Relaxed structures from a DFT study of one N2 molecule in hydrogenated amorphous silicon, with 10% H (modelled as H12Si108)

They can include metastable forms, forms that only their symmetry keeps from distorting, and reference structures, such as a clean host or a free molecule. Many lattices were held, and may come from another functional. Learned potentials proposed many of the starting structures, and made any amorphous part.

A cell of the film with one added N2 (12 H, 2 N and 108 Si atoms), relaxed in r2SCAN+rVV10:
122
Lattice="13.0923 -0.1068 0.4186 -0.1023 13.1515 -0.1951 0.4196 -0.1973 13.6696" pbc="T T T"
Si 6.386 7.135 0.105
H 7.057 0.142 0.349
H 3.414 3.397 0.334
Si 9.16 2.62 0.434
Si 2.046 6.038 0.376
N 5.406 1.968 0.547
Si 12.281 4.688 0.602
Si 4.519 8.528 0.647
Si 8.841 10.147 0.567
Si 4.951 10.835 0.655
Si 9.579 12.275 1.139
Si 5.874 5.098 1.347
Si 11.349 2.677 1.378
Si 3.548 4.435 1.396
N 5.457 1.544 1.579
Si 0.129 6.335 1.711
Si 3.1 11.785 1.723
Si 11.823 12.336 1.743
Si 6.848 10.613 1.836
Si 7.858 3.895 1.897
Si 9.305 5.788 2.039
Si 7.817 7.541 1.992
Si 12.943 10.19 1.962
Si 9.667 8.943 2.36
Si 11.879 8.201 2.622
Si 4.313 7.961 2.923
Si 8.092 12.186 2.904
Si 1.472 10.798 3.142
Si 3.256 0.644 3.2
Si 6.107 6.53 3.181
Si 2.801 3.051 3.316
Si 11.677 2.563 3.714
Si 5.845 9.53 3.719
Si 0.764 6.005 3.978
Si 1.179 12.968 4.012
Si 12.12 0.237 4.066
Si 7.781 2.951 4.082
Si 9.264 10.543 4.084
Si 0.59 3.639 4.22
Si 10.018 6.001 4.356
Si 7.351 0.673 4.498
Si 2.742 7.351 4.557
Si 5.031 0.148 4.829
Si 11.971 7.294 4.805
Si 9.91 3.718 4.87
Si 1.597 9.344 4.998
Si 7.709 9.185 5.174
Si 4.916 11.034 5.283
Si 10.626 12.055 5.266
Si 3.82 3.324 5.426
Si 6.185 3.825 5.55
Si 6.354 6.115 5.461
Si 8.499 7.106 5.876
Si 1.98 12.801 6.181
Si 8.773 0.054 6.292
Si 4.3 6.851 6.409
Si 2.879 10.667 6.385
Si 3.883 1.218 6.547
Si 12.661 8.762 6.528
Si 6.419 10.17 6.843
Si 12.918 3.357 6.939
Si 11.629 10.881 7.047
Si 10.552 3.538 7.1
Si 3.131 4.888 7.064
Si 8.97 1.915 7.697
Si 6.949 3.23 7.688
Si 7.907 11.683 7.703
Si 0.88 5.23 7.775
Si 13.215 12.452 7.914
Si 5.443 8.33 7.985
Si 9.216 7.9 8.115
Si 9.664 10.257 8.256
Si 13.08 1.576 8.436
Si 5.165 1.909 8.401
Si 13.012 7.262 8.398
Si 2.467 10.166 8.688
H 4.531 6.213 8.823
Si 3.621 3.548 8.938
H 7.494 12.52 8.859
Si 10.282 4.702 9.149
Si 7.239 7.246 9.243
H 5.307 12.027 9.34
H 5.486 0.942 9.48
Si 1.649 2.444 9.482
Si 6.804 4.92 9.485
Si 10.912 6.909 9.471
Si 1.074 11.866 9.487
Si 1.347 8.267 9.615
Si 4.305 9.261 9.747
Si 9.22 1.579 9.973
Si 4.501 5.406 10.101
Si 11.561 1.572 10.199
Si 0.749 4.506 10.151
H 7.103 10.797 10.434
Si 5.629 11.015 10.383
H 3.688 0.321 10.479
Si 10.035 10.744 10.506
Si 8.575 3.853 10.553
Si 2.232 0.568 10.697
Si 11.625 3.762 10.833
Si 3.322 7.423 10.822
Si 12.306 11.034 11.102
Si 9.363 12.912 11.26
Si 7.332 7.896 11.6
H 6.277 8.949 11.762
Si 13.06 8.946 11.848
Si 11.118 7.534 11.899
Si 11.775 0.043 12.015
Si 9.346 9.06 12.053
Si 9.909 4.043 12.447
Si 1.472 4.489 12.409
Si 4.82 11.767 12.396
H 2.136 3.152 12.477
H 5.227 0.062 12.747
Si 1.944 0.563 12.985
Si 3.049 7.856 13.103
Si 1.407 9.544 13.23
Si 2.609 11.568 13.189
Si 8.861 0.26 13.592
Si 10.871 5.797 13.599
H 2.945 1.392 13.719
Si 12.823 0.65 14.022

A cell of the film with one added N2 (12 H, 2 N and 108 Si atoms), relaxed in r2SCAN+rVV10:
122
Lattice="13.0923 -0.1068 0.4186 -0.1023 13.1515 -0.1951 0.4196 -0.1973 13.6696" pbc="T T T"
H 6.928 0.535 0.441
Si 9.195 2.715 0.419
H 3.459 3.372 0.352
Si 2.075 6.064 0.361
Si 12.291 4.77 0.59
Si 4.515 8.557 0.637
Si 8.835 10.222 0.561
Si 4.949 10.853 0.651
Si 9.521 12.373 1.122
Si 5.883 5.123 1.348
Si 11.37 2.76 1.374
Si 3.573 4.442 1.384
Si 0.158 6.4 1.703
Si 3.106 11.833 1.708
Si 11.782 12.415 1.727
Si 6.843 10.662 1.837
Si 7.863 3.934 1.89
Si 12.925 10.268 1.946
Si 9.302 5.848 2.032
Si 7.814 7.6 1.977
Si 9.672 9.006 2.341
Si 11.889 8.264 2.607
Si 4.316 8.004 2.917
Si 8.077 12.241 2.91
Si 3.316 0.717 3.146
Si 1.465 10.865 3.121
Si 6.11 6.576 3.172
Si 2.817 3.11 3.306
Si 11.686 2.634 3.709
Si 5.845 9.578 3.715
Si 12.136 0.307 4.049
Si 0.773 6.069 3.974
Si 1.216 13.048 3.968
Si 7.794 3.016 4.078
Si 9.271 10.604 4.073
Si 0.602 3.701 4.218
Si 10.021 6.068 4.348
Si 7.363 0.742 4.498
Si 2.744 7.423 4.556
Si 5.045 0.22 4.811
Si 11.977 7.359 4.792
Si 9.92 3.785 4.865
Si 1.596 9.419 4.986
Si 7.715 9.25 5.169
Si 4.917 11.101 5.266
Si 10.638 12.123 5.252
Si 3.83 3.402 5.412
Si 6.195 3.898 5.539
Si 6.36 6.188 5.459
Si 8.506 7.174 5.874
Si 1.982 12.88 6.151
Si 8.788 0.127 6.287
Si 4.306 6.931 6.407
Si 2.877 10.747 6.372
Si 3.886 1.293 6.521
Si 12.661 8.831 6.515
Si 6.422 10.248 6.83
Si 12.923 3.425 6.937
Si 3.134 4.964 7.049
Si 11.63 10.95 7.039
Si 10.559 3.607 7.093
Si 8.974 1.988 7.697
Si 6.955 3.303 7.678
Si 7.911 11.759 7.693
Si 0.885 5.302 7.766
Si 13.218 12.529 7.887
Si 5.443 8.421 7.987
Si 9.222 7.978 8.111
Si 9.665 10.337 8.259
Si 13.069 1.644 8.441
Si 5.165 1.981 8.376
Si 13.018 7.336 8.387
Si 2.462 10.249 8.681
H 4.539 6.291 8.805
H 7.493 12.596 8.847
Si 3.623 3.621 8.921
Si 10.301 4.783 9.133
Si 7.242 7.327 9.232
H 5.478 1 9.443
H 5.317 12.127 9.355
Si 1.654 2.512 9.472
Si 6.812 5.002 9.464
Si 10.92 6.988 9.465
Si 1.06 11.948 9.47
Si 1.349 8.346 9.604
Si 4.304 9.361 9.753
Si 9.206 1.658 9.979
Si 0.756 4.574 10.141
Si 4.505 5.483 10.082
Si 11.545 1.632 10.207
H 7.102 10.881 10.446
Si 5.63 11.119 10.404
H 3.689 0.384 10.478
Si 8.594 3.949 10.533
Si 10.007 10.839 10.514
Si 2.232 0.635 10.689
Si 11.631 3.83 10.821
Si 3.324 7.503 10.81
Si 12.289 11.123 11.096
Si 9.403 -0.146 11.496
Si 7.331 7.956 11.595
H 6.268 9.001 11.758
Si 13.057 9.031 11.834
N 5.249 2.607 11.909
Si 11.12 7.616 11.892
Si 11.727 0.112 12.039
Si 9.339 9.134 12.048
N 6.298 2.582 12.285
Si 9.918 4.137 12.431
Si 1.477 4.537 12.396
Si 4.829 11.845 12.434
H 2.11 3.185 12.474
H 5.245 0.119 12.924
Si 1.933 0.618 12.975
Si 3.04 7.901 13.096
Si 1.404 9.604 13.223
Si 2.608 11.627 13.183
Si 8.765 0.406 13.63
Si 10.881 5.88 13.595
H 2.933 1.442 13.714
Si 6.805 6.971 13.762
Si 12.817 0.722 14.017

A cell of the film with one added N2 (12 H, 2 N and 108 Si atoms), relaxed in r2SCAN+rVV10:
122
Lattice="13.0923 -0.1068 0.4186 -0.1023 13.1515 -0.1951 0.4196 -0.1973 13.6696" pbc="T T T"
H 2.391 1.595 0.093
Si 6.458 7.056 0.156
H 3.511 3.274 0.34
H 6.909 0.395 0.447
Si 9.154 2.592 0.443
Si 2.074 5.979 0.363
Si 12.328 4.578 0.62
Si 4.568 8.502 0.621
Si 8.836 10.055 0.584
Si 4.896 10.859 0.66
Si 9.499 12.221 1.128
Si 11.314 2.624 1.411
Si 3.569 4.34 1.386
Si 5.868 5.039 1.404
Si 0.15 6.268 1.703
Si 6.814 10.558 1.815
Si 3.059 11.775 1.75
Si 11.753 12.277 1.753
Si 7.839 3.827 1.917
Si 12.917 10.143 1.952
Si 9.324 5.712 2.065
Si 7.842 7.465 2.077
Si 9.671 8.897 2.397
Si 11.883 8.137 2.615
Si 4.322 7.903 2.896
Si 8.059 12.114 2.917
Si 1.428 10.777 3.142
Si 3.28 0.644 3.181
Si 6.101 6.469 3.233
Si 2.791 3.022 3.32
Si 11.648 2.516 3.741
Si 5.82 9.494 3.704
Si 0.755 5.96 3.981
Si 1.181 12.961 3.989
Si 12.104 0.194 4.067
Si 7.766 2.911 4.101
Si 9.257 10.501 4.104
Si 0.571 3.594 4.236
Si 10.014 5.944 4.382
Si 7.342 0.632 4.493
Si 2.72 7.329 4.521
Si 5.018 0.141 4.826
Si 11.964 7.25 4.806
Si 9.887 3.666 4.905
Si 1.568 9.32 4.987
Si 7.688 9.15 5.172
Si 4.883 11.021 5.245
Si 10.618 12.014 5.278
Si 3.799 3.299 5.437
Si 6.327 6.079 5.513
Si 6.168 3.787 5.572
Si 8.488 7.073 5.884
Si 1.95 12.784 6.164
Si 8.771 0.019 6.277
Si 4.244 6.836 6.388
Si 2.854 10.655 6.359
Si 12.636 8.73 6.529
Si 3.859 1.188 6.557
Si 6.388 10.178 6.804
Si 12.883 3.32 6.955
Si 10.52 3.483 7.131
Si 3.082 4.873 7.058
Si 11.6 10.848 7.072
Si 8.949 1.851 7.724
Si 6.93 3.169 7.704
Si 7.878 11.67 7.692
Si 0.835 5.205 7.773
Si 5.359 8.368 7.911
Si 13.19 12.431 7.91
Si 9.233 7.882 8.114
Si 9.63 10.245 8.302
Si 5.12 1.902 8.419
Si 12.981 7.235 8.401
Si 13.038 1.546 8.465
Si 2.43 10.148 8.655
H 4.538 6.196 8.801
H 7.42 12.563 8.785
Si 3.584 3.553 8.94
Si 7.165 7.186 8.986
Si 10.253 4.663 9.166
H 4.87 12.158 9.203
Si 1.611 2.438 9.491
Si 6.803 4.882 9.485
Si 10.904 6.863 9.518
Si 1.038 11.844 9.487
H 5.419 0.993 9.552
Si 1.364 8.238 9.582
Si 4.281 9.29 9.738
Si 9.184 1.481 10.003
Si 4.503 5.406 10.09
Si 11.521 1.52 10.24
Si 0.706 4.498 10.157
H 6.831 11.208 10.226
Si 5.35 11.266 10.289
H 7.009 7.668 10.474
H 3.621 0.367 10.553
Si 8.556 3.795 10.574
Si 9.984 10.604 10.585
Si 2.155 0.563 10.726
Si 3.326 7.425 10.808
Si 11.593 3.718 10.852
Si 12.276 10.979 11.115
Si 9.264 12.802 11.321
Si 8.174 6.793 11.742
Si 13.153 8.931 11.847
N 6.249 9.151 11.922
Si 11.683 -0.033 12.043
Si 11.306 7.443 11.95
Si 9.455 8.83 12.135
N 7.117 9.856 12.06
H 2.214 3.129 12.418
Si 1.496 4.438 12.392
Si 4.724 11.907 12.443
Si 9.875 4.031 12.468
H 5.11 0.199 12.911
Si 1.836 0.558 13.01
Si 3.081 7.81 13.104
Si 1.451 9.52 13.249
Si 2.547 11.597 13.244
Si 8.746 0.269 13.636
Si 10.943 5.728 13.641
Si 12.727 0.588 14.04

A cell of the film with one added N2 (12 H, 2 N and 108 Si atoms), relaxed in r2SCAN+rVV10:
122
Lattice="13.5812 -0.2064 0.2481 -0.2071 13.0532 -0.1402 0.2477 -0.1381 13.3765" pbc="T T T"
N 8.04 5.758 0.138
Si 1.181 11.132 0.078
Si 12.268 0.324 0.348
Si 8.392 11.322 0.631
Si 2.16 7.139 0.674
Si 4.769 9.827 0.866
H 5.742 4.201 1.029
H 10.49 5.13 1.049
H 2.166 3.411 1.085
Si 3.268 11.655 1.119
Si 4.06 0.874 1.255
Si 10.452 12.124 1.415
Si 8.18 2.1 1.845
Si 0.075 1.052 1.902
Si 2.158 2.171 1.923
Si 7.665 8.291 2.024
Si 11.748 8.54 2.046
Si 3.861 8.007 2.085
Si 6.727 10.521 2.063
Si 0.22 11.804 2.128
Si 0.348 7.564 2.294
Si 5.962 4.667 2.433
Si 10.127 5.237 2.497
Si 5.983 1.276 2.632
Si 11.716 10.761 2.835
Si 9.883 0.793 2.872
Si 5.809 6.933 2.85
Si 9.81 7.53 2.929
Si 8.171 4.11 3.085
Si 2.169 11.138 3.136
Si 11.972 1.817 3.523
Si 2.12 8.795 3.457
Si 6.264 12.284 3.556
Si 11.825 4.162 3.787
Si 4.974 3.103 3.869
Si 0.072 5.847 3.883
Si 2.66 2.999 4.058
Si 8.406 12.638 4.329
Si 2.33 5.323 4.436
Si 9.565 8.296 5.105
Si 11.495 11.506 5.052
Si 2.729 12.182 5.106
Si 5.89 6.487 5.19
Si 9.29 10.657 5.338
Si 8.575 4.48 5.461
Si 5.031 11.862 5.485
Si 12.08 0.762 5.613
Si 2.34 1.353 5.725
Si 2.508 8.613 5.783
Si 10.741 3.916 5.855
Si 5.423 4.197 5.927
Si 8.047 6.686 6.067
Si 12.917 6.67 6.128
Si 8.34 0.928 6.347
Si 11.519 8.445 6.437
Si 4.659 7.937 6.522
Si 12.857 10.419 6.532
Si 1.671 10.694 6.533
Si 5.71 9.952 6.639
Si 0.264 1.581 6.778
Si 10.418 1.842 6.821
Si 7.261 3.014 6.755
Si 2.027 5.249 6.795
Si 1.165 7.393 7.191
Si 7.933 10.287 7.248
Si 12.032 4.977 7.409
Si 0.339 3.842 7.549
Si 3.486 1.252 7.747
Si 5.01 12.799 7.653
Si 4.084 4.836 7.784
Si 8.139 12.443 7.976
Si 7.563 6.591 8.398
Si 12.183 11.493 8.505
Si 5.148 6.766 8.615
Si 4.67 10.676 8.632
Si 10.822 8.197 8.658
Si 2.334 10.771 8.8
Si 8.534 8.672 8.891
Si 7.162 2.63 9.087
Si 4.093 2.968 9.144
Si 10.142 12.524 9.071
Si 13.634 0.342 9.163
Si 10.473 1.859 9.207
Si 0.973 8.788 9.16
Si 11.188 6.002 9.327
Si 6.746 0.402 9.377
Si 2.267 0.146 9.45
H 5.725 3.228 9.562
Si 12.371 9.523 9.737
Si 0.275 3.991 9.884
Si 9.031 5.429 9.976
Si 12.435 1.977 10.429
Si 8.871 3.113 10.565
H 0.364 12.452 10.743
Si 5.725 10.483 10.758
Si 3.191 1.803 10.995
Si 12.824 5.713 10.996
Si 4.697 6.904 11.018
Si 8.01 9.631 10.952
Si 9.649 11.39 11.032
H 8.856 6.339 11.143
Si 1.069 7.434 11.054
Si 6.15 12.704 11.397
H 5.944 6.23 11.499
Si 1.876 3.674 11.552
Si 11.657 10.278 11.793
Si 2.721 5.896 11.884
Si 4.404 9.045 12.047
H 12.244 5.267 12.296
Si 13.425 11.717 12.281
Si 8.305 12.781 12.332
Si 4.935 1.274 12.457
H 5.773 2.519 12.481
H 11.346 7.258 12.521
Si 11.555 1.978 12.647
H 0.952 3.466 12.711
Si 2.041 8.88 12.676
Si 9.18 1.964 12.797
N 7.666 4.934 12.892
Si 11.059 8.539 13.225
Si 8.711 8.945 13.187
H 12.048 3.237 13.281

A cell of the film with one added N2 (12 H, 2 N and 108 Si atoms), relaxed in r2SCAN+rVV10:
122
Lattice="13.5812 -0.2064 0.2481 -0.2071 13.0532 -0.1402 0.2477 -0.1381 13.3765" pbc="T T T"
Si 1.186 11.14 0.083
Si 12.274 0.345 0.349
Si 8.411 11.312 0.628
Si 2.179 7.172 0.73
N 13.221 5.211 0.82
H 5.909 4.343 0.899
Si 4.783 9.834 0.866
H 2.221 3.397 1.042
H 10.398 5.157 1.031
Si 3.277 11.655 1.118
Si 4.069 0.87 1.245
N 13.31 4.201 1.289
Si 10.463 12.136 1.413
Si 8.187 2.108 1.845
Si 0.078 1.076 1.903
Si 2.172 2.174 1.903
Si 7.69 8.289 2.027
Si 3.891 8.037 2.12
Si 11.767 8.561 2.075
Si 6.743 10.522 2.054
Si 0.226 11.824 2.132
Si 6.021 4.718 2.347
Si 0.377 7.615 2.361
Si 10.104 5.259 2.497
Si 5.992 1.282 2.618
Si 11.722 10.783 2.845
Si 9.887 0.801 2.874
Si 5.839 6.954 2.869
Si 9.823 7.546 2.95
Si 8.174 4.122 3.085
Si 2.177 11.157 3.14
Si 11.97 1.836 3.532
Si 2.153 8.826 3.496
Si 6.268 12.285 3.549
Si 4.988 3.148 3.788
Si 11.803 4.186 3.813
Si 0.053 5.881 3.937
Si 2.675 3.019 4.03
Si 8.411 12.631 4.323
Si 2.312 5.331 4.444
Si 9.566 8.29 5.132
Si 11.496 11.515 5.061
Si 2.733 12.191 5.112
Si 5.907 6.494 5.206
Si 9.292 10.654 5.345
Si 8.553 4.475 5.462
Si 5.034 11.853 5.477
Si 12.079 0.771 5.614
Si 2.351 1.369 5.7
Si 2.518 8.618 5.814
Si 10.717 3.922 5.868
Si 5.423 4.199 5.883
Si 8.053 6.676 6.111
Si 12.904 6.677 6.184
Si 8.339 0.917 6.34
Si 4.665 7.929 6.545
Si 11.517 8.459 6.46
Si 12.861 10.423 6.537
Si 1.675 10.701 6.544
Si 5.712 9.945 6.637
Si 7.241 2.992 6.732
Si 0.273 1.592 6.764
Si 10.409 1.842 6.82
Si 2.018 5.245 6.802
Si 1.172 7.394 7.216
Si 7.931 10.285 7.253
Si 11.986 4.98 7.441
Si 0.312 3.851 7.547
Si 5.009 12.781 7.649
Si 3.493 1.244 7.72
Si 4.09 4.827 7.76
Si 8.138 12.441 7.978
Si 7.561 6.582 8.452
Si 12.189 11.491 8.511
Si 5.145 6.747 8.638
Si 4.672 10.659 8.634
Si 10.813 8.208 8.676
Si 2.339 10.764 8.81
Si 8.527 8.676 8.903
Si 13.648 0.339 9.143
Si 7.158 2.617 9.065
Si 4.14 2.952 9.105
Si 10.144 12.52 9.071
Si 10.469 1.854 9.2
Si 0.977 8.78 9.188
Si 2.281 0.14 9.432
Si 6.736 0.392 9.378
Si 11.134 6.014 9.361
H 5.754 3.257 9.548
Si 12.375 9.524 9.752
Si 0.268 3.987 9.881
Si 8.992 5.419 10.082
Si 12.437 1.959 10.403
Si 8.855 3.091 10.563
H 0.38 12.474 10.747
Si 5.725 10.459 10.761
Si 3.247 1.789 10.941
Si 12.803 5.709 10.98
Si 8.02 9.629 10.964
Si 9.655 11.393 11.038
Si 4.69 6.866 11.052
Si 1.057 7.419 11.087
H 8.745 6.19 11.345
Si 6.145 12.68 11.395
Si 1.915 3.633 11.497
H 5.931 6.181 11.548
Si 11.67 10.294 11.804
Si 2.703 5.878 11.929
Si 4.405 9.024 12.057
H 12.134 5.253 12.227
Si 13.437 11.737 12.284
Si 8.292 12.767 12.333
Si 4.947 1.263 12.449
H 5.796 2.501 12.469
H 11.408 7.272 12.547
Si 11.51 1.938 12.595
H 1.022 3.237 12.618
Si 2.039 8.879 12.695
Si 9.146 1.951 12.788
H 11.931 3.244 13.155
Si 11.095 8.55 13.244
Si 8.741 8.926 13.188

A cell of the film with one added N2 (12 H, 2 N and 108 Si atoms), relaxed in r2SCAN+rVV10:
122
Lattice="13.2892 -0.4095 0.0703 -0.408 13.0607 -0.1195 0.0644 -0.1199 13.4596" pbc="T T T"
Si 1.005 12.866 -0.014
Si 10.6 8.295 0.425
Si 4.321 8.366 0.4
Si 9.892 10.552 0.355
Si 4.527 11.735 0.455
Si 6.633 12.682 0.47
Si 1.467 3.195 0.791
Si 8.901 6.66 0.8
Si 7.592 10.556 0.772
Si 3.586 0.49 0.878
Si 9.893 2.314 0.923
Si 4.286 6.096 0.982
Si 7.544 1.921 1.178
Si 10.236 4.643 1.442
Si 12.631 4.774 1.454
Si 0.438 1.25 1.66
Si 1.468 9.909 1.939
Si 3.85 10.067 1.971
Si 11.445 1.031 2.167
Si 10.739 11.727 2.205
Si 11.561 8.35 2.533
Si 2.127 4.014 2.893
Si 7.925 7.367 2.857
Si 12.614 10.395 2.858
Si 6.372 3.141 3.018
Si 3.21 6.074 3.021
Si 12.851 6.475 3.037
Si 7.426 9.8 2.977
Si 1.665 7.844 3.132
Si 3.731 0.542 3.218
Si 4.063 2.8 3.659
Si 1.493 0.592 3.765
Si 10.147 4.235 3.786
Si 5.257 10.064 3.849
Si 6.804 5.439 3.87
Si 9.153 11.253 3.919
Si 11.526 2.365 4.119
Si 9.866 7.875 4.074
Si 0.406 3.541 4.526
Si 4.257 12.045 4.65
Si 11.191 6.076 4.721
Si 0.02 11.871 4.692
Si 4.77 6.197 4.815
Si 7.296 2.151 5.013
H 2.978 11.349 5.041
Si 8.803 0.185 5.245
Si 8.306 4.262 5.242
Si 2.278 8.469 5.32
Si 4.722 8.449 5.484
Si 9.892 9.668 5.521
Si 1.348 1.811 5.807
Si 13.128 5.006 5.839
Si 10.86 1.112 5.976
Si 3.583 2.925 6.011
Si 0.863 10.17 6.002
Si 12.749 -0.218 6.562
Si 3.53 5.222 6.602
Si 1.639 6.605 6.569
Si 5.426 -0.2 6.849
Si 5.685 2.081 6.801
Si 7.986 10.051 6.826
Si 11.924 9.391 6.868
Si 11.262 5.583 7.041
Si 7.271 12.299 6.96
Si 8.97 5.143 7.329
Si 6.261 8.56 7.412
Si 1.74 10.973 7.978
Si 10.429 1.754 8.178
Si 11.915 7.472 8.202
Si 11.739 11.262 8.237
H 0.933 12.191 8.299
Si 7.459 6.681 8.418
Si 3.886 11.736 8.437
Si 9.455 10.866 8.469
N 0.708 3.658 8.565
Si 0.833 7.343 8.618
Si 9.109 -0.032 8.865
Si 6.732 2.711 8.863
Si 8.952 3.421 8.916
H 11.673 1.685 8.997
Si 3.897 5.372 8.953
Si 5.268 9.935 9.06
Si 6.124 4.937 9.348
H 3.136 4.165 9.379
N 0.291 3.601 9.596
Si 1.582 9.282 9.596
H 0.807 6.271 9.656
H 3.314 2.405 10.006
H 11.18 5.322 10.031
Si 10.955 6.795 10.229
Si 8.732 7.45 10.337
Si 8.906 9.792 10.426
Si 3.703 9.038 10.472
Si 2.942 12.506 10.543
Si 12.297 11.23 10.572
H 0.861 1.463 10.841
Si 6.239 1.649 10.933
Si 3.805 6.789 10.901
Si 6.686 10.443 10.864
Si 3.942 1.635 11.117
Si 1.127 0.053 11.247
Si 9.404 0.05 11.204
Si 9.085 3.717 11.312
Si 0.069 9.724 11.332
Si 5.789 5.699 11.512
Si 6.797 12.697 11.6
Si 10.249 11.234 11.674
H 11.857 2.023 11.836
H 9.69 4.995 11.78
H 0.367 5.262 11.833
Si 10.384 1.955 12.094
Si 3.46 10.755 12.056
Si 12.116 7.505 12.155
Si 7.566 6.999 12.365
Si 7.186 3.021 12.628
Si 6.392 9.032 12.767
H 0.842 3.571 13.027
Si 0.279 6.253 12.957
Si 2.651 6.771 12.962
Si 1.381 10.439 13.149
Si 5.244 4.202 13.214
Si 3.64 2.463 13.273

A cell of the film with one added N2 (12 H, 2 N and 108 Si atoms), relaxed in r2SCAN+rVV10:
122
Lattice="13.2892 -0.4095 0.0703 -0.408 13.0607 -0.1195 0.0644 -0.1199 13.4596" pbc="T T T"
Si 0.997 12.869 -0.018
Si 6.661 12.683 0.32
Si 10.6 8.289 0.417
Si 4.324 8.36 0.385
Si 9.887 10.54 0.356
Si 4.548 11.734 0.43
Si 7.583 10.544 0.727
Si 1.49 3.186 0.799
Si 8.891 6.67 0.797
Si 3.578 0.459 0.918
Si 9.895 2.341 0.905
Si 4.293 6.091 0.973
Si 7.557 1.935 1.089
Si 10.236 4.658 1.446
Si 12.629 4.779 1.452
Si 0.411 1.257 1.644
Si 1.478 9.918 1.941
Si 3.865 10.064 1.955
Si 11.423 1.041 2.159
Si 10.729 11.732 2.205
Si 11.559 8.351 2.522
Si 7.911 7.395 2.849
Si 2.156 3.996 2.901
Si 12.605 10.398 2.857
N 6.703 12.62 2.868
Si 6.422 3.126 3.027
Si 3.217 6.066 3.013
Si 12.859 6.486 3.025
Si 7.406 9.848 2.978
Si 1.676 7.841 3.122
Si 3.619 0.488 3.271
N 6.447 0.161 3.671
Si 4.088 2.748 3.658
Si 1.399 0.604 3.775
Si 10.163 4.254 3.791
Si 6.808 5.451 3.858
Si 5.21 10.035 3.875
Si 9.178 11.286 3.96
Si 11.537 2.375 4.112
Si 9.864 7.88 4.068
Si 0.419 3.536 4.523
Si 11.22 6.092 4.714
Si -0.02 11.857 4.711
Si 4.105 11.964 4.722
Si 4.769 6.176 4.811
Si 7.398 2.229 5.07
H 2.861 11.25 5.17
Si 8.924 0.237 5.35
Si 8.335 4.346 5.257
Si 2.267 8.446 5.319
Si 4.708 8.413 5.489
Si 9.894 9.663 5.53
Si 1.35 1.814 5.835
Si 13.125 4.976 5.862
Si 10.952 1.17 6.032
Si 3.596 2.912 6.004
Si 0.859 10.156 6
Si 12.78 -0.219 6.601
Si 3.528 5.207 6.591
Si 1.633 6.585 6.567
Si 5.42 -0.208 6.841
Si 5.704 2.076 6.773
Si 7.984 10.068 6.826
Si 11.925 9.384 6.876
Si 11.264 5.602 7.043
Si 7.29 12.324 6.983
Si 8.97 5.2 7.344
Si 6.253 8.57 7.402
Si 1.742 10.942 7.982
Si 10.501 1.826 8.216
Si 11.932 7.472 8.214
Si 11.75 11.252 8.252
H 0.921 12.149 8.312
Si 7.431 6.697 8.427
Si 3.879 11.743 8.442
Si 9.465 10.872 8.466
Si 0.838 7.298 8.626
Si 6.735 2.723 8.831
Si 9.189 -0.001 8.859
Si 8.95 3.449 8.899
Si 3.856 5.357 8.947
H 11.75 1.866 9.041
Si 5.252 9.931 9.045
H 3.015 4.185 9.338
Si 6.092 4.931 9.333
H 0.776 6.179 9.618
Si 1.58 9.246 9.602
H 11.174 5.316 10.023
H 3.284 2.425 10.05
Si 10.949 6.787 10.225
Si 8.728 7.451 10.333
Si 8.911 9.794 10.42
Si 3.702 9.037 10.476
Si 2.933 12.511 10.542
Si 12.299 11.223 10.582
H 0.845 1.471 10.811
Si 6.686 10.431 10.83
Si 6.234 1.667 10.883
Si 3.801 6.785 10.892
Si 3.942 1.635 11.127
Si 1.119 0.065 11.24
Si 9.436 0.061 11.192
Si 9.088 3.735 11.289
Si 0.067 9.712 11.332
Si 5.78 5.687 11.5
Si 6.801 12.706 11.475
Si 10.247 11.23 11.68
H 11.864 2.053 11.811
H 9.687 5.011 11.773
H 0.362 5.245 11.822
Si 10.393 1.979 12.082
Si 3.443 10.757 12.055
Si 12.113 7.493 12.15
Si 7.561 6.984 12.351
Si 7.187 3.039 12.577
Si 6.392 9.016 12.739
Si 0.279 6.239 12.946
H 0.879 3.6 13.044
Si 2.651 6.763 12.955
Si 5.238 4.192 13.208
Si 1.367 10.44 13.151
Si 3.658 2.43 13.3
